Relaxed structures from a DFT study of F on O's site next to Ti on Hf's site in HfO2 (P21/c)

They can include metastable forms and reference structures, such as a clean host or a free molecule. Learned potentials proposed many of the starting structures, and made any amorphous part.

A periodic cell (FHf47O95Ti, charge +1), relaxed in HSE06:
144
Lattice="-4.2463 10.3485 -5.2284 4.2463 10.3485 5.2284 11.134 -5.1742 -5.2284" pbc="T T T"
Hf 7.784 7.592 -8.973
O 6.338 6.427 -7.925
O 6.663 3.896 -7.716
O 6.718 9.069 -7.725
O 3.428 6.857 -7.062
O 8.521 1.719 -7.037
F 8.619 6.881 -6.991
Hf 5.089 2.779 -6.762
Hf -0.009 7.987 -6.752
Hf 5.115 7.975 -6.75
Hf 7.342 0.214 -6.313
Hf 7.278 5.307 -6.264
Hf 2.215 5.384 -6.321
Hf 7.356 10.548 -6.33
Hf 2.215 10.56 -6.316
O 9.121 9.341 -6.053
O 9.064 -0.872 -6.026
O 3.927 4.275 -6.01
O 9.045 4.327 -6.048
O -1.201 9.478 -6.011
O 3.934 9.46 -6.024
O 10.866 6.626 -5.418
O 5.796 11.664 -5.361
O 10.896 -3.833 -5.342
O 5.775 1.341 -5.337
O 10.903 1.341 -5.344
O 0.648 6.507 -5.346
O 5.753 6.498 -5.338
O 0.647 11.676 -5.341
O 10.898 11.681 -5.34
O 6.254 3.86 -5.108
O 1.12 9.025 -5.113
O 6.258 9.011 -5.118
O 8.083 6.075 -4.467
O 8.116 11.202 -4.475
O 8.089 0.88 -4.429
O 2.957 6.059 -4.437
O -2.176 11.245 -4.401
O 2.969 11.236 -4.441
Hf 9.788 4.975 -4.151
Hf 9.794 -0.209 -4.143
Hf 4.649 4.963 -4.121
Hf -0.454 10.149 -4.13
Hf 4.675 10.128 -4.142
Hf 9.82 10.117 -4.134
Hf 9.809 15.305 -4.14
Hf 6.901 2.366 -3.685
Hf 12.023 2.379 -3.704
Hf 6.896 7.548 -3.691
Hf 1.77 7.554 -3.705
Hf 12.022 7.555 -3.718
Hf 1.772 12.703 -3.694
Hf 6.908 12.703 -3.722
Hf 12.029 12.719 -3.695
O 8.639 -1.719 -3.409
O 3.472 3.48 -3.382
O 8.614 3.487 -3.415
O -1.646 8.648 -3.407
O 3.486 8.643 -3.408
O 8.609 8.65 -3.401
O 3.469 13.835 -3.395
O 8.615 13.807 -3.419
O -1.612 13.777 -3.285
O 10.458 6.426 -2.754
O 10.466 1.242 -2.726
O 5.33 1.253 -2.723
O 0.199 6.442 -2.729
O 5.327 6.428 -2.72
O 0.19 11.63 -2.725
O 5.333 11.603 -2.743
O 10.457 11.586 -2.728
O 5.341 16.779 -2.731
O 5.817 -1.262 -2.501
O 0.672 3.923 -2.497
O 5.796 3.91 -2.482
O 10.936 3.909 -2.499
O 0.673 9.104 -2.504
O 5.802 9.087 -2.497
O 10.936 9.085 -2.506
O 5.813 14.256 -2.507
O 0.636 14.235 -2.416
O 2.515 1.697 -1.817
O 7.659 1.699 -1.828
O 12.796 1.67 -1.834
O 2.523 6.868 -1.822
O 7.655 6.863 -1.827
O 12.77 6.878 -1.832
O 2.532 12.05 -1.826
O 7.653 12.025 -1.85
O 2.527 17.243 -1.817
Hf -0.904 2.798 -1.543
Hf 4.225 2.796 -1.512
Hf 9.364 2.805 -1.526
Hf -0.895 7.984 -1.535
Hf 4.222 7.981 -1.519
Hf 9.358 7.973 -1.528
Hf 4.238 13.154 -1.532
Ti -0.779 13.287 -1.488
Hf 1.332 0.209 -1.084
Hf 1.334 5.396 -1.09
Hf 6.454 5.39 -1.073
Hf 11.595 5.386 -1.093
Hf 1.306 10.597 -1.106
Hf 6.454 10.556 -1.086
Hf 1.356 15.759 -1.071
O 8.166 4.281 -0.786
O 13.306 4.285 -0.787
O 3.026 9.472 -0.799
O 8.168 9.455 -0.786
O 3.056 14.648 -0.792
O 3.016 4.255 -0.743
O 4.878 6.5 -0.105
O 10.032 6.5 -0.122
O 4.885 11.676 -0.119
O 0.245 3.841 0.119
O 10.491 3.836 0.111
O 0.212 9.049 0.11
O 5.352 9.02 0.118
O 10.496 9.019 0.112
O 0.255 14.216 0.097
O 5.371 14.19 0.114
O 0.24 19.371 0.126
O 5.347 3.848 0.157
O 2.07 6.04 0.805
O 7.216 6.069 0.792
O 12.356 6.059 0.79
O 2.041 11.222 0.786
O 7.216 11.245 0.782
O 2.085 16.407 0.804
Hf 3.771 4.947 1.116
Hf 8.92 4.954 1.088
Hf 3.773 10.135 1.076
Hf 8.919 10.131 1.087
Hf 3.804 15.308 1.088
Hf 6.02 7.549 1.528
Hf 11.153 7.542 1.523
Hf 6.016 12.715 1.528
O 2.601 8.637 1.821
O 7.73 8.656 1.828
O 2.605 13.815 1.809
O 4.465 6.413 2.505
O 4.441 11.604 2.494
O 4.916 9.091 2.734
Hf 3.357 7.973 3.702

A periodic cell (FHf47O95Ti, net moment 1 μB), relaxed in HSE06:
144
Lattice="-4.2463 10.3485 -5.2284 4.2463 10.3485 5.2284 11.134 -5.1742 -5.2284" pbc="T T T"
Hf 7.682 7.495 -8.944
O 6.195 6.417 -7.968
O 6.682 3.917 -7.729
O 6.691 9.075 -7.729
O 8.534 6.897 -7.087
O 8.531 1.706 -7.049
O 3.402 6.879 -7.048
Hf 5.114 2.801 -6.755
Hf -0.015 7.982 -6.755
Hf 5.099 7.986 -6.743
Hf 7.34 0.216 -6.315
Hf 2.211 5.388 -6.316
Hf 7.356 5.391 -6.316
Hf 2.204 10.578 -6.309
Hf 7.344 10.557 -6.317
O 9.055 -0.877 -6.024
O 3.923 4.286 -6.021
O 9.062 4.295 -6.025
O -1.207 9.472 -6.013
O 3.917 9.474 -6.021
O 9.059 9.453 -6.046
O 5.779 6.507 -5.352
O 10.892 11.667 -5.352
O 10.879 -3.857 -5.34
O 5.771 1.335 -5.344
O 10.909 1.319 -5.341
O 0.645 6.508 -5.344
O 10.9 6.508 -5.339
O 0.628 11.693 -5.336
O 5.769 11.679 -5.343
O 6.249 3.849 -5.118
O 1.11 9.026 -5.108
O 6.235 9.023 -5.113
O 8.088 0.882 -4.433
O 2.966 6.065 -4.442
O 8.101 6.064 -4.448
O 2.946 11.247 -4.43
O 8.086 11.221 -4.44
O -2.167 11.27 -4.439
Hf 9.782 15.275 -4.154
Hf 9.796 -0.211 -4.142
Hf 9.805 4.944 -4.136
Hf 4.675 4.963 -4.144
Hf -0.459 10.141 -4.138
Hf 4.657 10.145 -4.139
Hf 9.801 10.135 -4.145
Hf 12.052 2.347 -3.706
Hf 6.895 2.374 -3.698
Hf 1.773 7.546 -3.702
Hf 6.903 7.549 -3.702
Hf 12.034 7.543 -3.688
Hf 6.892 12.712 -3.702
Hf 12.033 12.717 -3.705
Hf 1.74 12.765 -3.709
O 8.62 -1.711 -3.409
O 3.476 3.496 -3.388
O 8.613 3.467 -3.411
O 3.482 8.648 -3.407
O 8.617 8.644 -3.415
O -1.645 8.653 -3.404
F -1.699 13.842 -3.427
O 3.474 13.832 -3.405
O 8.608 13.802 -3.41
O 10.46 1.245 -2.728
O 5.329 1.26 -2.725
O 0.202 6.44 -2.733
O 5.33 6.434 -2.734
O 10.46 6.424 -2.73
O 0.172 11.622 -2.728
O 5.321 11.608 -2.728
O 10.458 11.603 -2.734
O 5.333 16.781 -2.73
O 5.809 -1.254 -2.495
O 0.677 3.924 -2.492
O 5.805 3.921 -2.51
O 10.934 3.909 -2.501
O 0.678 9.102 -2.5
O 5.805 9.096 -2.501
O 10.931 9.091 -2.497
O 0.604 14.253 -2.511
O 5.801 14.263 -2.5
O 2.523 1.708 -1.822
O 7.649 1.708 -1.821
O 12.774 1.705 -1.817
O 2.528 6.874 -1.82
O 7.65 6.882 -1.829
O 12.777 6.88 -1.815
O 7.648 12.049 -1.826
O 2.499 12.069 -1.817
O 2.532 17.224 -1.821
Hf -0.894 2.81 -1.533
Hf 4.233 2.83 -1.503
Hf 9.364 2.801 -1.528
Hf -0.884 7.97 -1.528
Hf 4.241 7.98 -1.529
Hf 9.355 7.976 -1.526
Hf -0.859 13.129 -1.478
Hf 4.221 13.155 -1.528
Hf 1.338 0.22 -1.094
Hf 1.365 5.38 -1.063
Hf 6.458 5.381 -1.081
Hf 11.586 5.382 -1.089
Hf 1.345 10.561 -1.09
Hf 6.459 10.567 -1.083
Hf 1.316 15.735 -1.12
O 8.186 4.299 -0.8
O 13.301 4.282 -0.804
O 3.052 9.474 -0.8
O 8.172 9.467 -0.79
O 3.035 14.643 -0.799
O 3.041 4.271 -0.734
O 4.9 6.522 -0.117
O 10.021 6.508 -0.117
O 4.886 11.685 -0.113
O 0.231 3.82 0.124
O 10.495 3.841 0.116
O 5.401 3.866 0.096
O 0.241 9.01 0.115
O 5.367 9.027 0.114
O 10.492 9.022 0.119
O 0.236 14.182 0.12
O 5.357 14.199 0.116
O 0.24 19.358 0.11
O 2.099 6.021 0.809
O 12.331 6.045 0.795
O 7.223 6.07 0.786
O 2.077 11.223 0.799
O 7.212 11.245 0.791
O 2.073 16.405 0.782
Ti 3.848 5.086 0.988
Hf 8.919 4.961 1.085
Hf 3.799 10.137 1.088
Hf 8.919 10.137 1.093
Hf 3.786 15.318 1.083
Hf 6.02 7.543 1.526
Hf 11.147 7.546 1.526
Hf 6.024 12.731 1.533
O 2.618 8.632 1.807
O 7.732 8.657 1.831
O 2.605 13.821 1.823
O 4.48 6.437 2.492
O 4.448 11.613 2.502
O 4.929 9.104 2.725
Hf 3.366 7.958 3.683

A periodic cell (FHf47O95Ti, charge -1, net moment 2 μB), relaxed in HSE06:
144
Lattice="-4.2463 10.3485 -5.2284 4.2463 10.3485 5.2284 11.134 -5.1742 -5.2284" pbc="T T T"
Hf 7.687 7.491 -8.943
O 6.195 6.417 -7.97
O 6.683 3.916 -7.734
O 6.695 9.076 -7.729
O 8.533 6.89 -7.081
O 8.525 1.703 -7.048
O 3.404 6.886 -7.043
Hf 5.115 2.798 -6.756
Hf -0.017 7.975 -6.761
Hf 5.103 7.989 -6.746
Hf 7.337 0.213 -6.309
Hf 2.213 5.388 -6.319
Hf 7.358 5.387 -6.32
Hf 2.202 10.579 -6.309
Hf 7.347 10.562 -6.319
O 9.049 -0.882 -6.021
O 3.932 4.296 -6.036
O 9.063 4.292 -6.026
O -1.212 9.455 -6.01
O 3.92 9.479 -6.028
O 9.06 9.455 -6.043
O 5.783 6.506 -5.359
O 10.882 -3.858 -5.342
O 5.768 1.335 -5.342
O 10.864 1.319 -5.35
O 0.65 6.506 -5.346
O 10.901 6.506 -5.34
O 0.613 11.671 -5.336
O 5.769 11.681 -5.343
O 10.885 11.663 -5.323
O 6.254 3.844 -5.131
O 1.113 9.021 -5.11
O 6.234 9.022 -5.114
O 8.08 0.872 -4.428
O 2.968 6.059 -4.444
O 8.101 6.058 -4.449
O 2.946 11.245 -4.435
O 8.08 11.214 -4.433
O -2.169 11.26 -4.438
Hf 4.68 4.958 -4.151
Hf 9.782 15.274 -4.158
Hf 9.803 -0.205 -4.146
Hf 9.807 4.943 -4.136
Hf -0.455 10.136 -4.139
Hf 4.656 10.146 -4.142
Hf 9.8 10.136 -4.138
Hf 12.052 2.345 -3.71
Hf 6.892 2.373 -3.7
Hf 1.779 7.543 -3.702
Hf 6.903 7.543 -3.704
Hf 12.035 7.544 -3.686
Hf 6.891 12.711 -3.7
Hf 12.03 12.713 -3.702
Hf 1.735 12.771 -3.716
O 8.625 -1.712 -3.41
O 3.491 3.472 -3.42
O 8.616 3.458 -3.421
O -1.647 8.649 -3.404
O 8.617 8.64 -3.417
O 3.486 8.651 -3.417
F -1.702 13.807 -3.408
O 3.484 13.826 -3.408
O 8.613 13.794 -3.415
O 5.331 6.433 -2.751
O 5.335 1.249 -2.728
O 10.457 1.245 -2.725
O 0.207 6.443 -2.735
O 10.461 6.431 -2.735
O 0.171 11.614 -2.727
O 5.324 11.603 -2.728
O 10.453 11.601 -2.723
O 5.346 16.776 -2.732
O 5.809 -1.259 -2.494
O 0.673 3.921 -2.499
O 5.809 3.925 -2.54
O 10.92 3.926 -2.495
O 0.681 9.099 -2.502
O 5.81 9.094 -2.5
O 10.928 9.093 -2.49
O 0.659 14.213 -2.46
O 5.807 14.259 -2.497
O 2.529 1.687 -1.836
O 7.645 1.714 -1.82
O 12.765 1.718 -1.803
O 2.541 6.877 -1.833
O 7.658 6.878 -1.841
O 12.777 6.882 -1.814
O 2.518 12.047 -1.826
O 7.647 12.052 -1.82
O 2.567 17.187 -1.835
Hf -0.888 2.814 -1.533
Hf 4.24 2.829 -1.511
Hf 9.364 2.805 -1.529
Hf -0.883 7.963 -1.528
Hf 4.252 7.981 -1.524
Hf 9.352 7.971 -1.528
Hf -0.853 13.132 -1.475
Hf 4.218 13.156 -1.529
Hf 1.34 0.219 -1.099
Hf 6.449 5.379 -1.076
Hf 11.589 5.383 -1.088
Hf 1.35 10.56 -1.093
Hf 6.455 10.565 -1.079
Hf 1.313 15.738 -1.118
Hf 1.393 5.385 -1.044
O 3.032 4.24 -0.8
O 8.213 4.315 -0.813
O 13.3 4.295 -0.798
O 3.05 9.467 -0.792
O 8.173 9.467 -0.794
O 3.037 14.634 -0.788
O 10.031 6.511 -0.118
O 4.956 6.571 -0.148
O 4.888 11.694 -0.112
O 5.492 3.809 0.029
O 0.23 3.816 0.124
O 10.506 3.839 0.12
O 0.241 9.011 0.113
O 10.488 9.021 0.123
O 5.367 9.05 0.124
O 0.228 14.182 0.135
O 5.365 14.204 0.115
O 0.24 19.352 0.109
O 12.332 6.046 0.804
O 2.052 6.068 0.788
O 7.246 6.069 0.779
O 2.079 11.234 0.794
O 7.211 11.239 0.789
O 2.08 16.411 0.78
Ti 3.889 5.025 1.014
Hf 8.922 4.959 1.08
Hf 3.8 10.136 1.095
Hf 8.911 10.128 1.095
Hf 3.793 15.317 1.086
Hf 6.002 7.513 1.523
Hf 11.15 7.548 1.527
Hf 6.025 12.731 1.532
O 7.727 8.65 1.829
O 2.61 8.653 1.824
O 2.598 13.831 1.829
O 4.441 11.62 2.502
O 4.48 6.499 2.566
O 4.933 9.12 2.725
Hf 3.374 7.953 3.686

A periodic cell (FHf47O95Ti, charge +1), relaxed in DD-r2SCAN (22% exact exchange):
144
Lattice="-4.2408 10.328 -5.2028 4.2408 10.328 5.2028 11.0645 -5.164 -5.2028" pbc="T T T"
Hf 7.719 7.581 -8.928
O 6.276 6.417 -7.881
O 6.615 3.894 -7.683
O 6.669 9.055 -7.69
O 8.443 1.74 -6.982
O 3.376 6.866 -7.008
F 8.545 6.89 -6.941
Hf 5.048 2.773 -6.727
Hf -0.028 7.971 -6.716
Hf 5.072 7.958 -6.715
Hf 7.285 0.213 -6.282
Hf 2.183 5.372 -6.289
Hf 2.184 10.539 -6.284
Hf 7.301 10.525 -6.297
Hf 7.227 5.3 -6.237
O 9.016 -0.848 -6.014
O 3.904 4.288 -5.997
O 9 4.345 -6.04
O 9.065 9.335 -6.035
O -1.199 9.482 -5.997
O 3.91 9.463 -6.011
O 10.788 6.612 -5.38
O 10.821 -3.822 -5.31
O 5.724 1.342 -5.305
O 10.826 1.342 -5.312
O 0.622 6.499 -5.313
O 5.706 6.49 -5.307
O 5.745 11.645 -5.328
O 0.62 11.658 -5.306
O 10.822 11.659 -5.309
O 6.215 3.852 -5.088
O 1.105 9.007 -5.092
O 6.217 8.993 -5.096
O 8.022 0.86 -4.388
O 2.915 6.03 -4.397
O 8.02 6.05 -4.429
O -2.193 11.205 -4.359
O 2.927 11.197 -4.4
O 8.052 11.166 -4.436
Hf 9.736 -0.203 -4.122
Hf 4.617 4.959 -4.101
Hf 9.732 4.973 -4.131
Hf -0.465 10.136 -4.107
Hf 4.641 10.114 -4.12
Hf 9.761 10.1 -4.114
Hf 9.751 15.281 -4.118
Hf 6.855 2.368 -3.667
Hf 11.951 2.38 -3.685
Hf 1.749 7.545 -3.686
Hf 6.85 7.539 -3.671
Hf 11.95 7.545 -3.698
Hf 1.748 12.685 -3.673
Hf 6.863 12.684 -3.702
Hf 11.957 12.699 -3.677
O 8.601 -1.733 -3.409
O 3.459 3.455 -3.383
O 8.575 3.464 -3.416
O -1.633 8.611 -3.409
O 3.473 8.609 -3.408
O 8.568 8.618 -3.396
O 3.455 13.79 -3.395
O 8.577 13.763 -3.418
O -1.604 13.738 -3.284
O 10.4 1.24 -2.707
O 5.289 1.252 -2.702
O 0.183 6.43 -2.71
O 5.286 6.416 -2.701
O 10.392 6.415 -2.732
O 0.166 11.615 -2.699
O 5.292 11.581 -2.723
O 10.391 11.564 -2.708
O 5.299 16.747 -2.711
O 5.787 -1.254 -2.492
O 0.668 3.92 -2.49
O 5.767 3.908 -2.475
O 10.882 3.906 -2.491
O 0.668 9.093 -2.495
O 5.771 9.074 -2.488
O 10.882 9.072 -2.498
O 5.784 14.233 -2.499
O 0.633 14.211 -2.413
O 2.482 1.717 -1.788
O 7.602 1.718 -1.801
O 12.715 1.686 -1.807
O 2.49 6.878 -1.794
O 7.598 6.87 -1.8
O 12.688 6.887 -1.803
O 2.498 12.048 -1.797
O 7.596 12.023 -1.822
O 2.493 17.233 -1.787
Hf -0.903 2.792 -1.534
Hf 4.201 2.79 -1.504
Hf 9.316 2.799 -1.518
Hf -0.894 7.967 -1.526
Hf 4.198 7.965 -1.51
Hf 9.309 7.956 -1.518
Hf 4.215 13.126 -1.523
Ti -0.777 13.252 -1.486
Hf 1.319 0.208 -1.078
Hf 1.321 5.385 -1.084
Hf 6.417 5.378 -1.067
Hf 11.533 5.374 -1.086
Hf 6.418 10.534 -1.079
Hf 1.294 10.574 -1.097
Hf 1.344 15.726 -1.066
O 3.013 4.269 -0.756
O 8.137 4.294 -0.798
O 13.252 4.298 -0.8
O 3.022 9.475 -0.811
O 8.139 9.457 -0.796
O 3.053 14.641 -0.806
O 4.846 6.492 -0.098
O 9.975 6.491 -0.114
O 4.854 11.657 -0.112
O 0.249 3.834 0.113
O 10.446 3.829 0.107
O 0.218 9.029 0.106
O 5.332 9.002 0.114
O 10.451 9.002 0.108
O 0.26 14.184 0.09
O 5.351 14.162 0.11
O 0.245 19.331 0.121
O 5.328 3.841 0.15
O 2.047 6.012 0.818
O 7.168 6.039 0.808
O 12.283 6.029 0.806
O 2.018 11.182 0.803
O 7.168 11.205 0.798
O 2.06 16.354 0.819
Hf 3.757 4.945 1.11
Hf 8.881 4.95 1.084
Hf 3.758 10.121 1.074
Hf 8.88 10.117 1.084
Hf 3.789 15.284 1.084
Hf 5.993 7.54 1.522
Hf 11.101 7.533 1.517
Hf 5.989 12.696 1.522
O 2.607 8.602 1.796
O 7.711 8.621 1.805
O 2.612 13.769 1.783
O 4.443 6.401 2.498
O 4.42 11.581 2.488
O 4.906 9.077 2.717
Hf 3.352 7.955 3.686

A periodic cell (FHf47O95Ti, net moment 1 μB), relaxed in DD-r2SCAN (22% exact exchange):
144
Lattice="-4.2408 10.328 -5.2028 4.2408 10.328 5.2028 11.0645 -5.164 -5.2028" pbc="T T T"
Hf 7.618 7.484 -8.899
O 6.137 6.404 -7.923
O 6.634 3.912 -7.696
O 6.643 9.06 -7.695
O 8.456 1.722 -6.996
O 3.351 6.885 -6.995
O 8.462 6.899 -7.038
Hf 5.072 2.792 -6.721
Hf -0.032 7.962 -6.721
Hf 5.057 7.966 -6.709
Hf 7.285 0.212 -6.284
Hf 2.181 5.374 -6.285
Hf 7.301 5.376 -6.285
Hf 7.289 10.534 -6.286
Hf 2.175 10.553 -6.279
O 9.008 -0.855 -6.011
O 3.901 4.298 -6.009
O 9.015 4.306 -6.012
O -1.204 9.471 -6
O 3.896 9.474 -6.009
O 9.01 9.453 -6.032
O 10.805 -3.847 -5.308
O 5.722 1.335 -5.312
O 10.835 1.318 -5.309
O 0.62 6.497 -5.312
O 5.73 6.496 -5.32
O 10.825 6.497 -5.306
O 10.817 11.647 -5.319
O 0.605 11.669 -5.305
O 5.719 11.657 -5.311
O 6.212 3.84 -5.097
O 1.097 9.005 -5.088
O 6.198 9.002 -5.092
O 8.022 0.86 -4.393
O 2.925 6.033 -4.403
O 8.036 6.033 -4.409
O -2.178 11.233 -4.403
O 2.906 11.203 -4.39
O 8.021 11.179 -4.399
Hf 9.739 -0.207 -4.121
Hf 9.748 4.938 -4.115
Hf 4.643 4.956 -4.123
Hf -0.465 10.123 -4.117
Hf 4.625 10.126 -4.117
Hf 9.743 10.118 -4.123
Hf 9.725 15.249 -4.132
Hf 11.981 2.345 -3.687
Hf 6.85 2.372 -3.68
Hf 1.753 7.533 -3.683
Hf 6.857 7.537 -3.683
Hf 11.963 7.531 -3.67
Hf 1.723 12.74 -3.691
Hf 6.847 12.69 -3.683
Hf 11.962 12.695 -3.687
O 8.584 -1.728 -3.409
O 8.575 3.441 -3.411
O 3.464 3.469 -3.388
O -1.633 8.618 -3.404
O 3.471 8.61 -3.407
O 8.58 8.606 -3.415
F -1.686 13.797 -3.424
O 3.462 13.783 -3.405
O 8.572 13.754 -3.412
O 10.395 1.241 -2.708
O 5.289 1.255 -2.707
O 0.188 6.425 -2.713
O 5.29 6.419 -2.715
O 10.395 6.409 -2.711
O 0.158 11.597 -2.711
O 5.281 11.582 -2.708
O 10.394 11.578 -2.714
O 5.293 16.745 -2.711
O 5.781 -1.25 -2.487
O 0.673 3.918 -2.484
O 5.777 3.915 -2.501
O 10.881 3.903 -2.493
O 0.675 9.086 -2.492
O 5.777 9.079 -2.493
O 10.878 9.075 -2.49
O 0.598 14.227 -2.505
O 5.773 14.237 -2.492
O 2.494 1.72 -1.799
O 7.593 1.724 -1.794
O 12.693 1.722 -1.789
O 2.498 6.878 -1.792
O 7.594 6.887 -1.801
O 12.695 6.886 -1.788
O 7.592 12.045 -1.799
O 2.468 12.065 -1.789
O 2.501 17.209 -1.793
Hf -0.892 2.8 -1.524
Hf 4.211 2.819 -1.496
Hf 9.316 2.792 -1.519
Hf -0.882 7.95 -1.519
Hf 4.218 7.959 -1.519
Hf 9.308 7.956 -1.518
Hf -0.858 13.101 -1.47
Hf 4.198 13.125 -1.519
Hf 1.327 0.216 -1.089
Hf 1.354 5.365 -1.057
Hf 6.421 5.368 -1.074
Hf 11.526 5.368 -1.084
Hf 1.334 10.536 -1.084
Hf 6.423 10.542 -1.078
Hf 1.305 15.701 -1.114
O 8.158 4.309 -0.812
O 13.25 4.294 -0.816
O 3.049 9.475 -0.813
O 8.145 9.468 -0.804
O 3.032 14.634 -0.812
O 3.034 4.274 -0.744
O 4.87 6.512 -0.11
O 9.967 6.496 -0.111
O 4.856 11.664 -0.107
O 0.237 3.81 0.119
O 10.451 3.831 0.111
O 5.38 3.852 0.094
O 0.248 8.99 0.11
O 5.348 9.008 0.11
O 10.448 9.001 0.113
O 0.243 14.153 0.114
O 5.338 14.169 0.111
O 0.247 19.318 0.105
O 2.076 5.988 0.825
O 7.177 6.038 0.801
O 12.26 6.014 0.81
O 2.055 11.181 0.814
O 7.166 11.203 0.804
O 2.052 16.353 0.797
Ti 3.83 5.07 0.995
Hf 8.882 4.954 1.081
Hf 3.786 10.119 1.084
Hf 8.881 10.119 1.088
Hf 3.774 15.291 1.079
Hf 5.993 7.53 1.519
Hf 11.096 7.534 1.519
Hf 5.997 12.708 1.525
O 2.626 8.595 1.781
O 7.714 8.62 1.805
O 2.613 13.773 1.796
O 4.459 6.423 2.488
O 4.427 11.587 2.496
O 4.919 9.088 2.708
Hf 3.363 7.939 3.667

A periodic cell (FHf47O95Ti, charge -1, net moment 2 μB), relaxed in DD-r2SCAN (22% exact exchange):
144
Lattice="-4.2408 10.328 -5.2028 4.2408 10.328 5.2028 11.0645 -5.164 -5.2028" pbc="T T T"
Hf 7.622 7.481 -8.898
O 6.136 6.404 -7.924
O 6.634 3.912 -7.7
O 6.646 9.061 -7.695
O 8.448 1.721 -6.994
O 3.352 6.894 -6.989
O 8.459 6.893 -7.03
Hf 5.072 2.79 -6.722
Hf -0.033 7.957 -6.726
Hf 5.06 7.969 -6.711
Hf 7.281 0.21 -6.277
Hf 2.182 5.374 -6.287
Hf 7.302 5.374 -6.288
Hf 7.292 10.538 -6.287
Hf 2.172 10.554 -6.278
O 9 -0.86 -6.008
O 3.91 4.309 -6.025
O 9.015 4.304 -6.013
O -1.21 9.455 -5.996
O 3.899 9.481 -6.016
O 9.01 9.455 -6.029
O 10.807 -3.849 -5.309
O 5.718 1.334 -5.31
O 10.785 1.321 -5.318
O 0.625 6.495 -5.313
O 5.733 6.495 -5.327
O 10.826 6.496 -5.307
O 0.591 11.649 -5.305
O 10.81 11.643 -5.291
O 5.719 11.659 -5.31
O 6.215 3.835 -5.109
O 1.1 9.001 -5.089
O 6.196 9.002 -5.093
O 8.013 0.85 -4.387
O 2.927 6.027 -4.403
O 8.035 6.028 -4.41
O -2.182 11.223 -4.401
O 2.906 11.202 -4.395
O 8.013 11.172 -4.392
Hf 9.745 -0.201 -4.125
Hf 9.748 4.937 -4.115
Hf 4.647 4.952 -4.129
Hf -0.463 10.119 -4.117
Hf 4.624 10.128 -4.12
Hf 9.741 10.119 -4.116
Hf 9.724 15.248 -4.136
Hf 11.978 2.344 -3.691
Hf 6.847 2.372 -3.682
Hf 1.758 7.531 -3.683
Hf 6.857 7.531 -3.684
Hf 11.963 7.533 -3.668
Hf 1.717 12.746 -3.697
Hf 6.846 12.689 -3.682
Hf 11.959 12.692 -3.684
O 8.587 -1.729 -3.41
O 3.48 3.444 -3.423
O 8.578 3.432 -3.42
O -1.636 8.614 -3.403
O 3.474 8.612 -3.417
O 8.58 8.602 -3.417
O 8.577 13.746 -3.416
F -1.69 13.759 -3.406
O 3.472 13.778 -3.407
O 5.295 1.245 -2.71
O 10.39 1.241 -2.705
O 0.192 6.428 -2.715
O 5.291 6.418 -2.73
O 10.395 6.417 -2.715
O 0.157 11.589 -2.709
O 5.284 11.577 -2.708
O 10.388 11.576 -2.704
O 5.305 16.741 -2.713
O 5.781 -1.254 -2.487
O 0.668 3.914 -2.491
O 5.779 3.92 -2.53
O 10.866 3.92 -2.486
O 0.677 9.082 -2.494
O 5.781 9.078 -2.492
O 10.873 9.077 -2.482
O 0.655 14.185 -2.452
O 5.778 14.233 -2.489
O 2.5 1.699 -1.812
O 7.589 1.731 -1.793
O 12.683 1.735 -1.775
O 2.509 6.882 -1.804
O 7.602 6.883 -1.813
O 12.694 6.889 -1.786
O 2.488 12.042 -1.797
O 7.59 12.049 -1.793
O 2.536 17.174 -1.805
Hf -0.887 2.805 -1.524
Hf 4.218 2.818 -1.504
Hf 9.315 2.797 -1.519
Hf -0.882 7.945 -1.519
Hf 4.228 7.96 -1.514
Hf 9.304 7.952 -1.519
Hf -0.853 13.105 -1.468
Hf 4.195 13.126 -1.52
Hf 1.329 0.215 -1.093
Hf 6.412 5.366 -1.069
Hf 11.527 5.369 -1.083
Hf 1.337 10.536 -1.086
Hf 6.419 10.541 -1.074
Hf 1.302 15.704 -1.112
Hf 1.378 5.371 -1.038
O 3.023 4.245 -0.815
O 8.182 4.325 -0.824
O 13.248 4.308 -0.811
O 3.046 9.467 -0.805
O 8.145 9.468 -0.808
O 3.034 14.624 -0.801
O 9.975 6.5 -0.111
O 4.928 6.56 -0.141
O 4.857 11.673 -0.105
O 5.467 3.797 0.029
O 0.234 3.807 0.119
O 10.461 3.829 0.115
O 0.247 8.993 0.108
O 5.348 9.031 0.12
O 10.443 9.001 0.117
O 0.234 14.154 0.13
O 5.345 14.174 0.11
O 0.246 19.313 0.105
O 2.019 6.032 0.804
O 7.199 6.037 0.796
O 12.259 6.013 0.819
O 2.057 11.192 0.809
O 7.165 11.198 0.801
O 2.058 16.358 0.796
Ti 3.865 5.01 1.018
Hf 8.884 4.952 1.077
Hf 3.786 10.119 1.091
Hf 8.873 10.112 1.09
Hf 3.779 15.29 1.082
Hf 5.977 7.505 1.517
Hf 11.099 7.537 1.52
Hf 5.998 12.709 1.524
O 2.616 8.615 1.798
O 7.709 8.615 1.804
O 2.605 13.783 1.803
O 4.42 11.594 2.496
O 4.465 6.483 2.558
O 4.923 9.102 2.708
Hf 3.369 7.934 3.669
